Relaxed surfaces of YScN2 (R-3m)

Miller indices refer to the conventional cell with roughly a = 3.3 Å, c = 16.1 Å. A slab's termination, or an adsorbate's site, needn't be the most stable one. Unless it was free, the lattice is the bulk crystal's, which may come from another functional.

A (10-14) slab (14 N, 7 Sc and 7 Y atoms), relaxed in r2SCAN:
28
Lattice="3.3259 0 0 0 6.6501 0 0 0 29.4997" pbc="T T F"
Y 1.663 1.65 7.664
N 0 3.39 7.743
N 0 6.58 7.82
Sc 1.663 5.014 7.85
Sc 0 0.019 10.035
N 1.663 1.593 10.047
Y 0 3.297 10.049
N 1.663 5.052 10.008
N 0 0.071 12.358
Sc 1.663 1.662 12.413
Y 1.663 4.99 12.393
N 0 3.258 12.454
Y 0 0 14.75
N 1.663 1.726 14.701
Sc 0 3.325 14.75
N 1.663 4.924 14.799
N 0 3.392 17.046
Y 1.663 1.661 17.107
Sc 1.663 4.988 17.087
N 0 6.579 17.142
N 1.663 1.598 19.492
Y 0 3.353 19.451
N 1.663 5.057 19.453
Sc 0 6.631 19.465
Sc 1.663 1.636 21.649
N 0 0.07 21.679
N 0 3.26 21.756
Y 1.663 5 21.835
